Relaxed structures from a DFT study of the Al vacancy on Al/Y-terminated D019 Al3Y(0001)

They can include metastable forms and reference structures, such as a clean host or a free molecule. Learned potentials proposed many of the starting structures, and made any amorphous part.

A slab (Al44Y15), relaxed in r2SCAN with the first 24 atoms held:
59
Lattice="0 -10.9106 0 9.4488 5.4553 0 0 0 24" pbc="T T F"
Y 0 -7.274 6.5
Al 3.15 -7.036 6.5
Al 1.781 -4.665 6.5
Al 4.518 -4.665 6.5
Al 8.08 -4.665 6.5
Y 3.15 -1.818 6.5
Al 0 -1.58 6.5
Al 6.299 -1.581 6.5
Al 1.369 0.79 6.5
Al 4.93 0.79 6.5
Al 7.668 0.79 6.5
Y 6.299 3.637 6.5
Al 0 -9.33 8.784
Al 1.781 -6.245 8.784
Al 4.518 -6.246 8.784
Al 3.15 -3.875 8.784
Y 0 -3.637 8.784
Y 6.299 -3.637 8.784
Al 1.369 -0.79 8.784
Al 4.931 -0.79 8.784
Al 7.668 -0.79 8.784
Al 6.299 1.581 8.784
Y 3.15 1.818 8.784
Al 8.08 4.665 8.784
Y 0 -7.25 11.045
Y 3.151 -1.824 11.043
Al 0 -1.57 11.024
Y 6.298 3.632 11.043
Al 1.408 -10.093 11.051
Al 3.167 -7.073 11.087
Al 1.821 -4.676 11.054
Al 4.57 -4.643 11.089
Al 8.041 -4.637 11.052
Al 6.282 -1.618 11.087
Al 4.879 0.812 11.089
Al 7.628 0.78 11.054
Al 0 -9.325 13.234
Y 0 -3.662 13.194
Al 1.776 -6.225 13.342
Al 1.369 -0.818 13.254
Al 7.673 -0.769 13.342
Al 8.081 4.637 13.253
Al 4.546 -6.228 13.354
Al 3.137 -3.835 13.353
Al 4.903 -0.772 13.354
Al 6.311 1.621 13.353
Y 3.111 -9.086 13.455
Y 6.337 -3.63 13.455
Al 0 -10.824 15.39
Y 0 -7.334 15.511
Y 6.392 -7.201 15.558
Al 3.128 -6.952 15.638
Al 4.441 -4.583 15.631
Y 3.058 -1.747 15.557
Al 6.321 -1.496 15.637
Al 5.008 0.874 15.632
Al 1.659 -4.579 15.694
Al 7.79 0.877 15.694
Al 0.001 -2.524 16.138

A slab (Al44Y15), relaxed in r2SCAN with the first 24 atoms held:
59
Lattice="0 -10.9106 0 9.4488 5.4553 0 0 0 24" pbc="T T F"
Y 0 -7.274 6.5
Al 3.15 -7.036 6.5
Al 1.781 -4.665 6.5
Al 4.518 -4.665 6.5
Al 8.08 -4.665 6.5
Y 3.15 -1.818 6.5
Al 0 -1.58 6.5
Al 6.299 -1.581 6.5
Al 1.369 0.79 6.5
Al 4.93 0.79 6.5
Al 7.668 0.79 6.5
Y 6.299 3.637 6.5
Al 0 -9.33 8.784
Al 1.781 -6.245 8.784
Al 4.518 -6.246 8.784
Al 3.15 -3.875 8.784
Y 0 -3.637 8.784
Y 6.299 -3.637 8.784
Al 1.369 -0.79 8.784
Al 4.931 -0.79 8.784
Al 7.668 -0.79 8.784
Al 6.299 1.581 8.784
Y 3.15 1.818 8.784
Al 8.08 4.665 8.784
Y 6.294 -7.272 11.043
Al 8.089 -4.67 11.024
Y 3.17 -1.83 11.045
Y 9.445 -1.814 11.042
Al 3.143 -7.091 11.089
Al 1.741 -4.661 11.087
Al 4.489 -4.695 11.054
Al 0.004 -1.628 11.052
Al 6.311 -1.54 11.054
Al 1.413 0.811 11.052
Al 4.906 0.823 11.087
Al 7.712 0.824 11.089
Y 6.277 -3.624 13.194
Al 1.373 -0.793 13.234
Al 8.056 -6.231 13.253
Al 3.171 -3.881 13.342
Al 9.425 -3.861 13.253
Al 4.946 -0.805 13.342
Al 1.782 -6.279 13.354
Al 4.56 -6.256 13.353
Al 7.698 -0.821 13.353
Al 6.328 1.596 13.354
Y 0.025 -3.607 13.455
Y 3.136 1.782 13.456
Al 0.074 -0.042 15.39
Y 3.098 -1.788 15.511
Y 0.016 -7.39 15.558
Al 3.261 -7.01 15.631
Al 1.865 -4.688 15.638
Al 4.993 0.729 15.638
Al 7.702 0.682 15.631
Y 6.408 3.681 15.558
Al 4.654 -4.603 15.694
Al 6.313 -1.728 15.694
Al 7.261 -4.192 16.141

A slab (Al44Y15), relaxed in r2SCAN with the first 24 atoms held:
59
Lattice="0 -10.9106 0 9.4488 5.4553 0 0 0 24" pbc="T T F"
Y 0 -7.274 6.5
Al 3.15 -7.036 6.5
Al 1.781 -4.665 6.5
Al 4.518 -4.665 6.5
Al 8.08 -4.665 6.5
Y 3.15 -1.818 6.5
Al 0 -1.58 6.5
Al 6.299 -1.581 6.5
Al 1.369 0.79 6.5
Al 4.93 0.79 6.5
Al 7.668 0.79 6.5
Y 6.299 3.637 6.5
Al 0 -9.33 8.784
Al 1.781 -6.245 8.784
Al 4.518 -6.246 8.784
Al 3.15 -3.875 8.784
Y 0 -3.637 8.784
Y 6.299 -3.637 8.784
Al 1.369 -0.79 8.784
Al 4.931 -0.79 8.784
Al 7.668 -0.79 8.784
Al 6.299 1.581 8.784
Y 3.15 1.818 8.784
Al 8.08 4.665 8.784
Al 1.362 -10.102 11.049
Al 1.848 -4.68 11.025
Y 3.136 -1.818 11.038
Al 7.613 0.725 11.027
Al 9.414 3.923 11.033
Y 0.008 -7.258 11.052
Al 3.17 -7.04 11.078
Al 4.582 -4.636 11.087
Al 8.028 -4.641 11.098
Al 6.288 -1.646 11.108
Al 4.89 0.766 11.074
Y 6.295 3.625 11.065
Y 9.438 1.771 13.072
Y 3.131 -9.088 13.332
Al 1.759 -6.215 13.346
Al 9.423 -3.865 13.289
Al 1.347 -0.856 13.287
Al 6.322 1.565 13.314
Al 4.502 -6.207 13.361
Al 3.127 -3.802 13.357
Al 4.907 -0.825 13.359
Al 7.668 -0.805 13.425
Al 8.1 4.626 13.424
Y 6.31 -3.647 13.483
Al 0.669 -10.458 15.561
Y 0.103 -7.336 15.575
Y 6.214 -7.32 15.561
Al 1.539 -4.529 15.645
Y 3.031 -1.685 15.636
Al 5.183 0.603 15.595
Al 7.952 0.925 15.632
Al 3.064 -6.881 15.694
Al 4.396 -4.598 15.657
Al 9.391 3.31 15.672
Al 2.877 1.589 16.533
